Relaxed structures: P-3m1 Ta2C(10-10) on Fm-3m Cu(111)

6 cells of Ta2C(10-10) on 16 of Cu(111), with [1-210] along [3-41]; the film is strained by −0.8% and −3.2% in the plane and +1.4% along its normal. The learned potential PET-MAD placed the film on the substrate, for up to three pairs of terminations. DFT then relaxed up to 6 Å on each side of the interface, with the rest of the substrate held and the rest of the film rigid, and the same atoms of each slab alone.

The interface (30 C, 96 Cu and 60 Ta atoms), relaxed in r2SCAN+rVV10:
186
Lattice="-2.5239 8.7432 0 -10.0957 0 0 0 0 38.4" pbc="T T F"
Cu -8.833 0.724 6.888
Cu -6.309 0.724 6.888
Cu -3.785 0.724 6.888
Cu -1.261 0.724 6.888
Cu -10.095 2.909 6.888
Cu -7.571 2.909 6.888
Cu -5.047 2.909 6.888
Cu -2.523 2.909 6.888
Cu -11.357 5.095 6.888
Cu -8.833 5.095 6.888
Cu -6.309 5.095 6.888
Cu -3.785 5.095 6.888
Cu -10.095 7.281 6.888
Cu -7.571 7.281 6.888
Cu -5.047 7.281 6.888
Cu -2.523 7.281 6.888
Cu -10.096 1.452 8.915
Cu -7.572 1.452 8.915
Cu -5.048 1.452 8.915
Cu -2.524 1.452 8.915
Cu -8.834 3.638 8.915
Cu -6.31 3.638 8.915
Cu -3.786 3.638 8.915
Cu -1.262 3.638 8.915
Cu -10.096 5.824 8.915
Cu -7.572 5.824 8.915
Cu -5.048 5.824 8.915
Cu -2.524 5.824 8.915
Cu -11.358 8.009 8.915
Cu -8.834 8.009 8.915
Cu -6.31 8.009 8.915
Cu -3.786 8.009 8.915
Cu -10.091 0.002 10.948
Cu -7.567 0.002 10.948
Cu -5.043 0.002 10.948
Cu -2.519 0.002 10.948
Cu -8.829 2.188 10.948
Cu -6.305 2.188 10.948
Cu -3.781 2.188 10.948
Cu -1.257 2.188 10.948
Cu -10.091 4.374 10.948
Cu -7.567 4.374 10.948
Cu -5.043 4.374 10.948
Cu -2.519 4.374 10.948
Cu -11.353 6.559 10.948
Cu -8.829 6.559 10.948
Cu -6.305 6.559 10.948
Cu -3.781 6.559 10.948
Cu -5.031 7.323 12.94
Cu -8.822 0.743 13.017
Cu -6.283 0.727 13.006
Cu -1.239 0.736 13.031
Cu -3.774 0.775 12.972
Cu -10.085 2.931 13.011
Cu -7.547 2.909 13.004
Cu -5.033 2.926 13.012
Cu -2.487 2.918 13.003
Cu -11.354 5.114 13.038
Cu -8.85 5.094 12.987
Cu -6.317 5.09 12.978
Cu -3.744 5.093 12.953
Cu -10.117 7.288 13.008
Cu -7.577 7.283 12.98
Cu -2.52 7.295 13.046
Cu -4.981 5.848 14.847
Cu -6.298 8.071 14.91
Cu -3.722 3.643 15.034
Cu -7.625 5.79 15
Cu -8.884 7.961 15.032
Cu -7.499 1.419 15.064
Cu -10.087 1.533 15.07
Cu -5.016 1.452 15.091
Cu -2.515 1.46 15.081
Cu -8.751 3.609 15.051
Cu -6.266 3.631 15.094
Cu -1.255 3.682 15.104
Cu -10.081 5.805 15.104
Cu -2.545 5.837 15.13
Cu -3.809 8.015 15.123
Cu -11.381 8.073 15.109
Cu -6.221 6.569 16.688
Cu -4.896 4.629 16.924
Cu -11.334 6.602 17.049
Cu -7.608 8.502 16.957
Cu -0.16 0.241 17.097
Cu -8.617 2.112 17.119
Cu -1.457 2.299 17.135
Cu -9.931 4.195 17.09
Cu -6.215 2.085 17.2
Cu -3.835 2.351 17.192
Cu -2.673 0.069 17.27
Cu -7.386 4.347 17.269
Cu -9.993 8.671 17.335
Cu -2.533 4.49 17.362
Cu -8.796 6.38 17.451
Cu -3.75 6.772 17.472
Ta -6.28 6.638 19.12
Ta -4.626 0.818 19.177
Ta -10.083 2.274 19.198
Ta -5.444 3.693 19.174
Ta -10.906 5.203 19.213
Ta -11.752 8.073 19.204
Ta -1.768 0.087 19.907
Ta -7.262 1.565 19.912
Ta -2.618 3.003 19.921
Ta -8.094 4.498 19.936
Ta -3.44 5.904 19.986
Ta -8.914 7.42 19.985
C -3.359 1.196 20.873
C -8.836 2.678 20.889
C -4.213 4.106 20.889
C -9.67 5.598 20.911
C -5.051 7.033 20.865
C -10.519 8.508 20.906
Ta -9.626 0.852 21.799
Ta -4.995 2.298 21.788
Ta -10.467 3.769 21.802
Ta -5.841 5.22 21.78
Ta -11.306 6.683 21.813
Ta -6.673 8.128 21.781
Ta -6.846 0.109 22.697
Ta -2.219 1.556 22.679
Ta -7.686 3.018 22.684
Ta -3.062 4.467 22.692
Ta -8.524 5.931 22.704
Ta -3.903 7.388 22.683
C -8.454 1.22 23.612
C -3.827 2.668 23.608
C -9.293 4.13 23.612
C -4.67 5.586 23.605
C -10.132 7.049 23.618
C -5.51 8.502 23.605
Ta -4.612 0.874 24.506
Ta -10.08 2.331 24.506
Ta -5.453 3.788 24.506
Ta -10.921 5.245 24.506
Ta -6.294 6.703 24.506
Ta -11.763 8.16 24.506
Ta -1.803 0.099 25.422
Ta -7.272 1.556 25.422
Ta -2.644 3.014 25.422
Ta -8.113 4.471 25.422
Ta -3.486 5.928 25.422
Ta -8.954 7.385 25.422
C -3.416 1.215 26.326
C -8.885 2.672 26.326
C -4.258 4.129 26.326
C -9.726 5.586 26.326
C -5.099 7.044 26.326
C -10.567 8.501 26.326
Ta -9.671 0.866 27.222
Ta -5.043 2.323 27.222
Ta -10.512 3.78 27.222
Ta -5.885 5.237 27.222
Ta -11.353 6.694 27.222
Ta -6.726 8.152 27.222
Ta -6.872 0.11 28.122
Ta -2.245 1.567 28.122
Ta -7.713 3.025 28.122
Ta -3.086 4.482 28.122
Ta -8.555 5.939 28.122
Ta -3.927 7.396 28.122
C -8.496 1.222 29.058
C -3.869 2.679 29.058
C -9.338 4.136 29.058
C -4.71 5.593 29.058
C -10.179 7.05 29.058
C -5.552 8.507 29.058
Ta -4.637 0.879 29.976
Ta -10.106 2.336 29.976
Ta -5.478 3.793 29.976
Ta -10.947 5.251 29.976
Ta -6.32 6.708 29.976
Ta -11.788 8.165 29.976
Ta -1.916 0.105 30.882
Ta -7.384 1.563 30.882
Ta -2.757 3.02 30.882
Ta -8.225 4.477 30.882
Ta -3.598 5.934 30.882
Ta -9.067 7.391 30.882
C -3.417 1.24 31.587
C -8.885 2.697 31.587
C -4.258 4.155 31.587
C -9.727 5.612 31.587
C -5.099 7.069 31.587
C -10.568 8.526 31.587

The strained slab of P-3m1 Ta2C(10-10) alone (30 C and 60 Ta atoms), relaxed in r2SCAN+rVV10:
90
Lattice="-2.5239 8.7432 0 -10.0957 0 0 0 0 25.6" pbc="T T F"
Ta -4.484 0.852 6.571
Ta -9.953 2.309 6.571
Ta -5.326 3.766 6.571
Ta -10.794 5.224 6.571
Ta -6.167 6.681 6.571
Ta -11.635 8.138 6.571
Ta -1.663 0.141 7.42
Ta -7.131 1.599 7.42
Ta -2.504 3.056 7.42
Ta -7.973 4.513 7.42
Ta -3.345 5.97 7.42
Ta -8.814 7.428 7.42
C -3.315 1.229 8.298
C -8.784 2.686 8.298
C -4.156 4.143 8.298
C -9.625 5.6 8.298
C -4.998 7.058 8.298
C -10.466 8.515 8.298
Ta -9.586 0.863 9.202
Ta -4.958 2.32 9.202
Ta -10.427 3.777 9.202
Ta -5.8 5.234 9.202
Ta -11.268 6.692 9.202
Ta -6.641 8.149 9.202
Ta -6.82 0.11 10.136
Ta -2.193 1.567 10.136
Ta -7.662 3.025 10.136
Ta -3.034 4.482 10.136
Ta -8.503 5.939 10.136
Ta -3.876 7.396 10.136
C -8.431 1.224 11.041
C -3.804 2.681 11.041
C -9.273 4.138 11.041
C -4.645 5.595 11.041
C -10.114 7.052 11.04
C -5.487 8.509 11.04
Ta -4.586 0.882 11.938
Ta -10.054 2.34 11.938
Ta -5.427 3.797 11.938
Ta -10.896 5.254 11.938
Ta -6.268 6.711 11.938
Ta -11.737 8.168 11.938
Ta -1.777 0.108 12.854
Ta -7.246 1.565 12.854
Ta -2.619 3.022 12.854
Ta -8.087 4.48 12.854
Ta -3.46 5.937 12.854
Ta -8.928 7.394 12.854
C -3.39 1.224 13.758
C -8.859 2.681 13.758
C -4.232 4.138 13.758
C -9.7 5.595 13.758
C -5.073 7.052 13.758
C -10.541 8.509 13.758
Ta -9.645 0.874 14.654
Ta -5.018 2.332 14.654
Ta -10.486 3.789 14.654
Ta -5.859 5.246 14.654
Ta -11.327 6.703 14.654
Ta -6.7 8.16 14.654
Ta -6.846 0.119 15.554
Ta -2.219 1.576 15.554
Ta -7.687 3.033 15.554
Ta -3.06 4.491 15.554
Ta -8.529 5.948 15.554
Ta -3.902 7.405 15.554
C -8.47 1.23 16.49
C -3.843 2.687 16.49
C -9.312 4.145 16.49
C -4.684 5.602 16.49
C -10.153 7.059 16.49
C -5.526 8.516 16.49
Ta -4.611 0.888 17.409
Ta -10.08 2.345 17.409
Ta -5.453 3.802 17.409
Ta -10.921 5.259 17.409
Ta -6.294 6.716 17.409
Ta -11.762 8.174 17.409
Ta -1.89 0.114 18.315
Ta -7.358 1.571 18.315
Ta -2.731 3.029 18.315
Ta -8.2 4.486 18.315
Ta -3.572 5.943 18.315
Ta -9.041 7.4 18.315
C -3.391 1.249 19.019
C -8.86 2.706 19.019
C -4.232 4.163 19.019
C -9.701 5.62 19.019
C -5.074 7.078 19.019
C -10.542 8.535 19.019

The interface (30 C, 96 Cu and 60 Ta atoms), relaxed in r2SCAN+rVV10:
186
Lattice="-2.5239 8.7432 0 -10.0957 0 0 0 0 38.4" pbc="T T F"
Cu -8.833 0.724 6.84
Cu -6.309 0.724 6.84
Cu -3.785 0.724 6.84
Cu -1.261 0.724 6.84
Cu -10.095 2.909 6.84
Cu -7.571 2.909 6.84
Cu -5.047 2.909 6.84
Cu -2.523 2.909 6.84
Cu -11.357 5.095 6.84
Cu -8.833 5.095 6.84
Cu -6.309 5.095 6.84
Cu -3.785 5.095 6.84
Cu -10.095 7.281 6.84
Cu -7.571 7.281 6.84
Cu -5.047 7.281 6.84
Cu -2.523 7.281 6.84
Cu -10.096 1.452 8.867
Cu -7.572 1.452 8.867
Cu -5.048 1.452 8.867
Cu -2.524 1.452 8.867
Cu -8.834 3.638 8.867
Cu -6.31 3.638 8.867
Cu -3.786 3.638 8.867
Cu -1.262 3.638 8.867
Cu -10.096 5.824 8.867
Cu -7.572 5.824 8.867
Cu -5.048 5.824 8.867
Cu -2.524 5.824 8.867
Cu -11.358 8.009 8.867
Cu -8.834 8.009 8.867
Cu -6.31 8.009 8.867
Cu -3.786 8.009 8.867
Cu -10.091 0.002 10.9
Cu -7.567 0.002 10.9
Cu -5.043 0.002 10.9
Cu -2.519 0.002 10.9
Cu -8.829 2.188 10.9
Cu -6.305 2.188 10.9
Cu -3.781 2.188 10.9
Cu -1.257 2.188 10.9
Cu -10.091 4.374 10.9
Cu -7.567 4.374 10.9
Cu -5.043 4.374 10.9
Cu -2.519 4.374 10.9
Cu -11.353 6.559 10.9
Cu -8.829 6.559 10.9
Cu -6.305 6.559 10.9
Cu -3.781 6.559 10.9
Cu -1.239 0.772 12.94
Cu -11.325 5.105 12.944
Cu -8.824 5.075 12.948
Cu -6.279 5.11 12.883
Cu -3.753 5.103 12.937
Cu -7.566 7.301 12.936
Cu -5.019 7.317 12.93
Cu -2.494 7.3 12.926
Cu -8.806 0.732 12.959
Cu -6.311 0.734 12.991
Cu -3.781 0.739 12.958
Cu -10.062 2.934 12.959
Cu -7.587 2.907 12.953
Cu -5.018 2.907 12.956
Cu -2.509 2.941 12.968
Cu -10.065 7.269 12.967
Cu -6.326 3.657 14.87
Cu -7.528 5.765 14.874
Cu -5.002 5.85 14.917
Cu -3.724 8.083 14.933
Cu -10.001 1.529 14.976
Cu -2.547 1.489 14.974
Cu -1.177 3.641 14.998
Cu -10.048 5.731 15.03
Cu -2.467 5.841 14.959
Cu -11.285 8.009 14.988
Cu -6.312 7.966 14.984
Cu -5.068 1.429 15.062
Cu -7.591 1.5 15.073
Cu -3.805 3.672 15.076
Cu -8.797 7.945 15.055
Cu -8.706 3.677 16.296
Cu -6.266 5.066 16.849
Cu -1.244 2.1 16.917
Cu -8.613 6.163 16.924
Cu -3.793 6.624 16.887
Cu -5.089 8.712 16.901
Cu -9.911 0.083 16.992
Cu -6.421 2.531 16.955
Cu -2.428 4.402 16.988
Cu -7.421 0 17.081
Cu -3.804 2.159 17.096
Cu -11.292 6.619 17.082
Cu -7.506 8.675 17.161
Cu -9.5 2.197 18.432
Cu -10.338 4.817 18.366
Cu -4.958 3.783 18.502
Cu -5.858 6.782 18.454
Ta -7.608 4.33 19.015
Ta -1.306 0.076 19.142
Ta -6.608 1.403 19.22
Ta -2.099 2.967 19.191
Ta -2.94 5.884 19.177
Ta -8.442 7.242 19.186
C -2.836 1.184 20.016
C -8.239 2.54 19.968
C -3.687 4.107 20.022
C -9.154 5.44 19.985
C -4.54 7.014 20.003
C -9.991 8.371 19.993
Ta -9.071 0.733 20.805
Ta -9.911 3.647 20.846
Ta -5.346 5.208 20.828
Ta -10.771 6.574 20.826
Ta -6.174 8.153 20.831
Ta -4.443 2.279 20.859
Ta -1.684 1.497 21.889
Ta -7.153 2.919 21.859
Ta -2.544 4.418 21.88
Ta -8.008 5.822 21.857
Ta -3.389 7.334 21.857
Ta -8.838 8.735 21.875
C -7.966 1.11 22.702
C -3.341 2.604 22.726
C -8.803 4.021 22.711
C -4.197 5.519 22.708
C -9.653 6.929 22.712
C -5.031 8.427 22.716
Ta -4.127 0.802 23.615
Ta -9.574 2.225 23.611
Ta -4.967 3.714 23.614
Ta -10.424 5.14 23.613
Ta -5.814 6.631 23.607
Ta -11.271 8.055 23.606
Ta -1.351 0.019 24.568
Ta -6.819 1.477 24.568
Ta -2.192 2.934 24.568
Ta -7.661 4.391 24.568
Ta -3.033 5.848 24.568
Ta -8.502 7.305 24.568
C -2.964 1.135 25.472
C -8.432 2.592 25.472
C -3.805 4.049 25.472
C -9.274 5.507 25.472
C -4.646 6.964 25.472
C -10.115 8.421 25.472
Ta -9.207 0.794 26.375
Ta -4.58 2.251 26.375
Ta -10.048 3.708 26.375
Ta -5.421 5.165 26.375
Ta -10.89 6.623 26.375
Ta -6.263 8.08 26.375
Ta -6.414 0.031 27.321
Ta -1.787 1.488 27.321
Ta -7.255 2.946 27.321
Ta -2.628 4.403 27.321
Ta -8.097 5.86 27.321
Ta -3.47 7.317 27.321
C -8.024 1.149 28.222
C -3.397 2.606 28.222
C -8.865 4.063 28.222
C -4.238 5.521 28.222
C -9.707 6.978 28.222
C -5.079 8.435 28.222
Ta -4.213 0.791 29.04
Ta -9.682 2.248 29.04
Ta -5.055 3.705 29.04
Ta -10.523 5.162 29.04
Ta -5.896 6.619 29.04
Ta -11.364 8.077 29.04
Ta -1.452 0.02 30.092
Ta -6.921 1.477 30.092
Ta -2.294 2.934 30.092
Ta -7.762 4.391 30.092
Ta -3.135 5.849 30.092
Ta -8.604 7.306 30.092
C -3.083 1.143 30.993
C -8.552 2.6 30.993
C -3.925 4.057 30.993
C -9.393 5.514 30.993
C -4.766 6.971 30.993
C -10.235 8.429 30.993
Ta -9.315 0.809 31.622
Ta -4.688 2.267 31.622
Ta -10.156 3.724 31.622
Ta -5.529 5.181 31.622
Ta -10.998 6.638 31.622
Ta -6.37 8.095 31.622

The strained slab of P-3m1 Ta2C(10-10) alone (30 C and 60 Ta atoms), relaxed in r2SCAN+rVV10:
90
Lattice="-2.5239 8.7432 0 -10.0957 0 0 0 0 25.6" pbc="T T F"
Ta -1.141 0.019 6.614
Ta -6.613 1.486 6.613
Ta -1.982 2.933 6.613
Ta -7.455 4.401 6.612
Ta -2.823 5.847 6.614
Ta -8.296 7.315 6.612
C -2.784 1.133 7.251
C -8.255 2.6 7.251
C -3.625 4.048 7.251
C -9.097 5.515 7.251
C -4.466 6.962 7.251
C -9.938 8.429 7.251
Ta -9.019 0.817 8.154
Ta -4.389 2.265 8.154
Ta -9.861 3.731 8.153
Ta -5.231 5.18 8.154
Ta -10.701 6.646 8.154
Ta -6.072 8.094 8.154
Ta -6.273 0.035 9.206
Ta -1.645 1.488 9.206
Ta -7.115 2.949 9.206
Ta -2.486 4.403 9.206
Ta -7.956 5.863 9.206
Ta -3.328 7.317 9.206
C -7.926 1.137 10.055
C -3.299 2.59 10.056
C -8.768 4.051 10.055
C -4.14 5.505 10.055
C -9.609 6.965 10.056
C -4.981 8.419 10.055
Ta -4.077 0.791 10.934
Ta -9.547 2.251 10.933
Ta -4.918 3.705 10.934
Ta -10.388 5.165 10.933
Ta -5.76 6.62 10.934
Ta -11.229 8.08 10.934
Ta -1.301 0.031 11.897
Ta -6.77 1.488 11.897
Ta -2.143 2.945 11.897
Ta -7.611 4.403 11.897
Ta -2.984 5.86 11.897
Ta -8.453 7.317 11.897
C -2.914 1.147 12.801
C -8.383 2.604 12.801
C -3.756 4.061 12.801
C -9.224 5.518 12.801
C -4.597 6.975 12.801
C -10.066 8.433 12.801
Ta -9.158 0.805 13.704
Ta -4.53 2.263 13.704
Ta -9.999 3.72 13.704
Ta -5.372 5.177 13.704
Ta -10.84 6.634 13.704
Ta -6.213 8.091 13.704
Ta -6.365 0.043 14.649
Ta -1.737 1.5 14.649
Ta -7.206 2.957 14.649
Ta -2.579 4.415 14.649
Ta -8.047 5.872 14.649
Ta -3.42 7.329 14.649
C -7.975 1.161 15.551
C -3.347 2.618 15.551
C -8.816 4.075 15.551
C -4.189 5.532 15.551
C -9.657 6.989 15.551
C -5.03 8.447 15.551
Ta -4.164 0.802 16.369
Ta -9.632 2.26 16.369
Ta -5.005 3.717 16.369
Ta -10.474 5.174 16.369
Ta -5.846 6.631 16.369
Ta -11.315 8.088 16.369
Ta -1.403 0.031 17.421
Ta -6.872 1.489 17.421
Ta -2.244 2.946 17.421
Ta -7.713 4.403 17.421
Ta -3.086 5.86 17.421
Ta -8.554 7.317 17.421
C -3.034 1.154 18.322
C -8.502 2.611 18.322
C -3.875 4.069 18.322
C -9.344 5.526 18.322
C -4.717 6.983 18.322
C -10.185 8.44 18.322
Ta -9.265 0.821 18.951
Ta -4.638 2.278 18.951
Ta -10.107 3.735 18.951
Ta -5.48 5.193 18.951
Ta -10.948 6.65 18.951
Ta -6.321 8.107 18.951

The interface (30 C, 96 Cu and 60 Ta atoms), relaxed in r2SCAN+rVV10:
186
Lattice="-2.5239 8.7432 0 -10.0957 0 0 0 0 38.4" pbc="T T F"
Cu -8.833 0.724 7.121
Cu -6.309 0.724 7.121
Cu -3.785 0.724 7.121
Cu -1.261 0.724 7.121
Cu -10.095 2.909 7.121
Cu -7.571 2.909 7.121
Cu -5.047 2.909 7.121
Cu -2.523 2.909 7.121
Cu -11.357 5.095 7.121
Cu -8.833 5.095 7.121
Cu -6.309 5.095 7.121
Cu -3.785 5.095 7.121
Cu -10.095 7.281 7.121
Cu -7.571 7.281 7.121
Cu -5.047 7.281 7.121
Cu -2.523 7.281 7.121
Cu -10.096 1.452 9.148
Cu -7.572 1.452 9.148
Cu -5.048 1.452 9.148
Cu -2.524 1.452 9.148
Cu -8.834 3.638 9.148
Cu -6.31 3.638 9.148
Cu -3.786 3.638 9.148
Cu -1.262 3.638 9.148
Cu -10.096 5.824 9.148
Cu -7.572 5.824 9.148
Cu -5.048 5.824 9.148
Cu -2.524 5.824 9.148
Cu -11.358 8.009 9.148
Cu -8.834 8.009 9.148
Cu -6.31 8.009 9.148
Cu -3.786 8.009 9.148
Cu -10.091 0.002 11.181
Cu -7.567 0.002 11.181
Cu -5.043 0.002 11.181
Cu -2.519 0.002 11.181
Cu -8.829 2.188 11.181
Cu -6.305 2.188 11.181
Cu -3.781 2.188 11.181
Cu -1.257 2.188 11.181
Cu -10.091 4.374 11.181
Cu -7.567 4.374 11.181
Cu -5.043 4.374 11.181
Cu -2.519 4.374 11.181
Cu -11.353 6.559 11.181
Cu -8.829 6.559 11.181
Cu -6.305 6.559 11.181
Cu -3.781 6.559 11.181
Cu -1.256 0.706 13.217
Cu -8.817 0.768 13.17
Cu -10.098 2.924 13.226
Cu -7.536 2.941 13.206
Cu -11.359 5.068 13.238
Cu -8.789 5.119 13.2
Cu -3.765 5.112 13.243
Cu -10.055 7.314 13.178
Cu -5.053 7.285 13.24
Cu -2.501 7.264 13.22
Cu -6.276 0.731 13.255
Cu -3.788 0.731 13.284
Cu -5.041 2.926 13.257
Cu -2.486 2.893 13.251
Cu -6.298 5.113 13.281
Cu -7.55 7.279 13.287
Cu -10.057 5.876 15.117
Cu -11.297 8.078 15.126
Cu -10.119 1.419 15.213
Cu -7.555 1.536 15.209
Cu -3.701 3.625 15.223
Cu -8.831 3.674 15.183
Cu -3.757 7.916 15.247
Cu -2.477 1.363 15.328
Cu -5.008 5.807 15.314
Cu -5.072 1.512 15.393
Cu -6.348 3.674 15.38
Cu -2.445 5.768 15.376
Cu -8.772 8.005 15.366
Cu -6.312 7.978 15.37
Cu -1.236 3.545 15.512
Cu -7.606 5.803 15.479
Cu -9.011 2.28 17.128
Cu -9.886 4.655 17.137
Cu -11.093 6.765 17.116
Cu -7.496 0.241 17.166
Cu -3.557 2.303 17.25
Cu -4.93 4.272 17.203
Cu -12.572 8.67 17.159
Cu -6.256 6.398 17.406
Cu -4.882 8.49 17.375
Cu -4.932 0.244 17.504
Cu -3.396 6.406 17.572
Cu -6.408 2.314 17.728
Cu -2.089 4.373 17.805
Cu -1.223 1.92 17.85
Cu -7.569 4.389 18.088
Cu -8.591 6.978 18.089
C -3.02 0.994 18.756
C -8.216 2.433 18.832
C -3.772 3.864 18.787
C -4.779 6.83 18.81
C -10.201 8.083 18.821
C -9.233 5.27 18.861
Ta -9.108 0.631 19.57
Ta -9.932 3.486 19.624
Ta -4.507 2.085 19.703
Ta -5.347 4.992 19.672
Ta -10.859 6.344 19.68
Ta -6.242 7.928 19.707
Ta -1.732 1.315 20.505
Ta -2.583 4.23 20.526
Ta -3.458 7.162 20.475
Ta -8.918 8.589 20.474
Ta -7.179 2.776 20.562
Ta -8.047 5.686 20.567
C -7.982 0.954 21.425
C -4.177 5.359 21.448
C -3.33 2.432 21.464
C -8.816 3.872 21.458
C -9.675 6.792 21.45
C -5.03 8.268 21.457
Ta -4.149 0.624 22.366
Ta -9.607 2.062 22.351
Ta -4.967 3.544 22.373
Ta -10.446 4.973 22.375
Ta -5.817 6.448 22.368
Ta -11.303 7.903 22.355
Ta -6.84 1.315 23.28
Ta -2.201 2.775 23.292
Ta -7.674 4.234 23.297
Ta -3.046 5.699 23.279
Ta -8.523 7.154 23.28
Ta -3.892 8.606 23.28
C -2.984 0.974 24.186
C -8.453 2.431 24.186
C -3.826 3.888 24.186
C -9.294 5.345 24.186
C -4.667 6.802 24.186
C -10.136 8.259 24.186
Ta -9.228 0.632 25.09
Ta -4.601 2.09 25.09
Ta -10.069 3.547 25.09
Ta -5.442 5.004 25.09
Ta -10.91 6.461 25.09
Ta -6.283 7.918 25.09
Ta -1.792 1.315 26.006
Ta -7.261 2.772 26.006
Ta -2.633 4.23 26.006
Ta -8.102 5.687 26.006
Ta -3.475 7.144 26.006
Ta -8.943 8.601 26.006
C -8.042 0.974 26.914
C -3.415 2.431 26.914
C -8.883 3.888 26.914
C -4.256 5.346 26.914
C -9.725 6.803 26.914
C -5.098 8.26 26.914
Ta -4.19 0.63 27.782
Ta -9.658 2.087 27.782
Ta -5.031 3.544 27.782
Ta -10.5 5.001 27.782
Ta -5.872 6.458 27.782
Ta -11.341 7.916 27.782
Ta -6.888 1.32 28.764
Ta -2.261 2.777 28.764
Ta -7.729 4.234 28.764
Ta -3.102 5.691 28.764
Ta -8.57 7.149 28.764
Ta -3.943 8.606 28.764
C -3.068 0.958 29.627
C -8.536 2.416 29.627
C -3.909 3.873 29.627
C -9.378 5.33 29.627
C -4.75 6.787 29.627
C -10.219 8.244 29.627
Ta -9.333 0.602 30.509
Ta -4.706 2.059 30.509
Ta -10.175 3.516 30.509
Ta -5.547 4.974 30.509
Ta -11.016 6.431 30.509
Ta -6.389 7.888 30.509
Ta -1.906 1.332 31.363
Ta -7.375 2.789 31.363
Ta -2.748 4.247 31.363
Ta -8.216 5.704 31.363
Ta -3.589 7.161 31.363
Ta -9.057 8.618 31.363

The strained slab of P-3m1 Ta2C(10-10) alone (30 C and 60 Ta atoms), relaxed in r2SCAN+rVV10:
90
Lattice="-2.5239 8.7432 0 -10.0957 0 0 0 0 25.6" pbc="T T F"
C -2.848 0.949 6.565
C -8.316 2.406 6.565
C -3.689 3.863 6.565
C -9.158 5.32 6.565
C -4.53 6.777 6.565
C -9.999 8.234 6.565
Ta -9.003 0.621 7.248
Ta -4.375 2.078 7.248
Ta -9.844 3.535 7.248
Ta -5.217 4.992 7.248
Ta -10.685 6.449 7.248
Ta -6.058 7.907 7.248
Ta -1.676 1.302 8.194
Ta -7.144 2.759 8.194
Ta -2.517 4.216 8.194
Ta -7.986 5.674 8.194
Ta -3.359 7.131 8.194
Ta -8.827 8.588 8.194
C -7.909 0.958 9.098
C -3.281 2.415 9.098
C -8.75 3.872 9.098
C -4.123 5.329 9.098
C -9.591 6.786 9.098
C -4.964 8.244 9.098
Ta -4.077 0.607 10.011
Ta -9.545 2.064 10.011
Ta -4.918 3.521 10.011
Ta -10.387 4.979 10.011
Ta -5.759 6.436 10.011
Ta -11.228 7.893 10.011
Ta -6.771 1.306 10.953
Ta -2.144 2.763 10.953
Ta -7.613 4.22 10.953
Ta -2.986 5.677 10.953
Ta -8.454 7.135 10.953
Ta -3.827 8.592 10.953
C -2.929 0.961 11.843
C -8.398 2.418 11.843
C -3.771 3.876 11.843
C -9.239 5.333 11.843
C -4.612 6.79 11.843
C -10.08 8.247 11.843
Ta -9.172 0.62 12.746
Ta -4.545 2.077 12.746
Ta -10.014 3.535 12.746
Ta -5.386 4.992 12.746
Ta -10.855 6.449 12.746
Ta -6.228 7.906 12.746
Ta -1.737 1.303 13.662
Ta -7.205 2.76 13.662
Ta -2.578 4.217 13.662
Ta -8.047 5.675 13.662
Ta -3.419 7.132 13.662
Ta -8.888 8.589 13.662
C -7.987 0.962 14.57
C -3.36 2.419 14.57
C -8.828 3.876 14.57
C -4.201 5.333 14.57
C -9.669 6.791 14.57
C -5.042 8.248 14.57
Ta -4.135 0.617 15.438
Ta -9.603 2.075 15.438
Ta -4.976 3.532 15.438
Ta -10.444 4.989 15.438
Ta -5.817 6.446 15.438
Ta -11.286 7.903 15.438
Ta -6.832 1.308 16.42
Ta -2.205 2.765 16.42
Ta -7.674 4.222 16.42
Ta -3.047 5.679 16.42
Ta -8.515 7.136 16.42
Ta -3.888 8.594 16.42
C -3.013 0.946 17.283
C -8.481 2.403 17.283
C -3.854 3.861 17.283
C -9.322 5.318 17.283
C -4.695 6.775 17.283
C -10.164 8.232 17.283
Ta -9.278 0.59 18.166
Ta -4.651 2.047 18.166
Ta -10.119 3.504 18.166
Ta -5.492 4.961 18.166
Ta -10.961 6.418 18.166
Ta -6.333 7.876 18.166
Ta -1.851 1.32 19.02
Ta -7.319 2.777 19.02
Ta -2.692 4.234 19.02
Ta -8.161 5.691 19.02
Ta -3.534 7.149 19.02
Ta -9.002 8.606 19.02
